Relaxed surfaces of La2C3N6 (R-3c)

Miller indices refer to the conventional cell with roughly a = 6.8 Å, c = 30.5 Å. A slab's termination, or an adsorbate's site, needn't be the most stable one. Unless it was free, the lattice is the bulk crystal's, which may come from another functional.

A (11-26) slab (24 C, 16 La and 48 N atoms), relaxed in r2SCAN:
88
Lattice="12.0999 0 0 4.0333 12.2778 0 0 0 28.74" pbc="T T F"
N 6.081 4.136 7.824
N 9.353 9.915 8.293
C 6.316 5.185 8.387
La 7.515 8.431 8.456
N 5.845 10.029 8.456
C 9.342 11.008 8.815
La 6.283 2.012 8.858
N 6.557 6.256 8.966
C 5.892 10.858 9.345
N 9.324 12.13 9.348
N 5.939 11.689 10.258
N 7.919 2.46 10.406
N 4.555 2.537 10.481
N 11.829 2.349 10.849
C 4.317 3.714 10.751
N 7.537 8.373 10.864
N 4.097 4.886 11.006
C 7.721 3.417 11.132
N 12.748 8.139 11.284
C 12.237 3.339 11.408
La 3.915 0.301 11.476
La 6.091 6.413 11.513
C 8.036 9.288 11.524
La 12.05 0.096 11.58
La 14.123 6.24 11.599
N 7.495 4.378 11.873
N 4.029 7.784 11.905
N 12.657 4.349 12.005
C 3.759 8.944 12.212
C 12.486 8.907 12.182
N 8.527 10.202 12.159
N 3.466 10.091 12.524
N 1.898 0.854 12.876
N 12.238 9.691 13.115
N 5.52 0.497 13.396
N 10.621 0.501 13.602
C 1.679 1.586 13.839
C 10.365 1.664 13.894
C 5.948 1.439 14.044
N 6.632 6.336 13.957
N 13.788 6.281 14.024
N 10.139 2.833 14.174
La 10.133 10.382 14.153
La 8.065 4.221 14.285
La 12.101 4.436 14.455
N 10.028 5.823 14.567
La 14.067 10.552 14.587
N 6.378 2.375 14.716
C 14.218 7.217 14.696
N 1.435 2.32 14.783
C 9.801 6.992 14.846
C 6.387 7.07 14.901
N 9.545 8.156 15.138
N 14.646 8.159 15.344
N 11.962 11.244 15.625
N 6.168 7.803 15.864
N 8.634 10.843 16.216
C 8.34 11.99 16.528
N 3.573 10.732 16.581
C 11.714 12.027 16.558
N 7.51 4.307 16.736
N 4.038 0.872 16.835
N 12.671 4.278 16.867
La 6.044 2.416 17.142
La 1.976 2.243 17.227
La 8.117 8.56 17.16
C 4.064 11.646 17.217
C 7.93 5.318 17.332
La 4.152 8.356 17.264
N 7.419 0.517 17.456
C 12.445 5.239 17.608
N 3.97 3.77 17.734
N 0.53 0.283 17.876
N 8.338 6.307 17.891
C 3.75 4.942 17.989
N 3.512 6.12 18.259
N 12.247 6.196 18.335
N 6.161 9.245 18.482
N 14.875 8.804 19.392
C 6.207 10.076 19.395
N 1.51 2.4 19.774
La 13.883 6.645 19.882
C 14.858 9.926 19.925
La 0.551 0.225 20.284
N 6.255 10.905 20.284
C 1.751 3.471 20.353
N 14.847 11.019 20.447
N 1.986 4.52 20.916

A (10-14) slab (18 C, 12 La and 36 N atoms), relaxed in r2SCAN:
66
Lattice="6.9859 0 0 0 12.9233 0 0 0 28.7715" pbc="T T F"
N 2.872 1.097 7.534
N 4.114 7.559 7.534
C 2.964 0.053 8.145
C 4.022 6.514 8.145
La 3.984 3.077 8.214
La 3.002 9.539 8.214
N 3.922 5.446 8.771
N 3.064 11.908 8.771
N 5.908 2.088 9.003
N 1.078 8.55 9.003
C 5.754 1.254 9.876
C 1.232 7.715 9.876
N 3.016 3.115 10.423
N 3.97 9.576 10.423
N 5.581 0.421 10.772
N 1.405 6.883 10.772
C 2.593 2.099 10.973
C 4.393 8.561 10.973
La 3.387 5.444 11.301
La 3.599 11.906 11.301
N 2.187 1.085 11.511
N 4.799 7.547 11.511
N 5.493 4.779 12.526
N 1.492 11.24 12.526
La 0.083 0.444 12.738
La 6.903 6.906 12.738
C 5.93 3.745 13.021
C 1.056 10.207 13.021
N 1.89 5.395 13.301
N 5.095 11.857 13.301
N 6.382 2.728 13.538
N 0.604 9.19 13.538
C 1.906 4.825 14.386
C 5.08 11.287 14.386
N 0.604 0.461 15.234
N 6.382 6.922 15.234
N 1.89 4.255 15.47
N 5.095 10.717 15.47
C 5.93 5.905 15.751
C 1.056 12.367 15.751
La 6.903 2.745 16.034
La 0.083 9.206 16.034
N 5.493 4.872 16.245
N 1.492 11.333 16.245
N 4.799 2.103 17.26
N 2.187 8.565 17.26
La 3.387 4.206 17.471
La 3.599 10.668 17.471
C 4.393 1.089 17.798
C 2.593 7.551 17.798
N 1.405 2.767 17.999
N 5.581 9.229 17.999
N 3.97 0.074 18.349
N 3.016 6.536 18.349
C 1.232 1.935 18.896
C 5.754 8.397 18.896
N 1.078 1.101 19.768
N 5.908 7.563 19.768
N 3.922 4.204 20
N 3.064 10.666 20
La 3.002 0.112 20.557
C 4.022 3.136 20.626
La 3.984 6.573 20.557
C 2.964 9.598 20.626
N 4.114 2.092 21.237
N 2.872 8.554 21.237
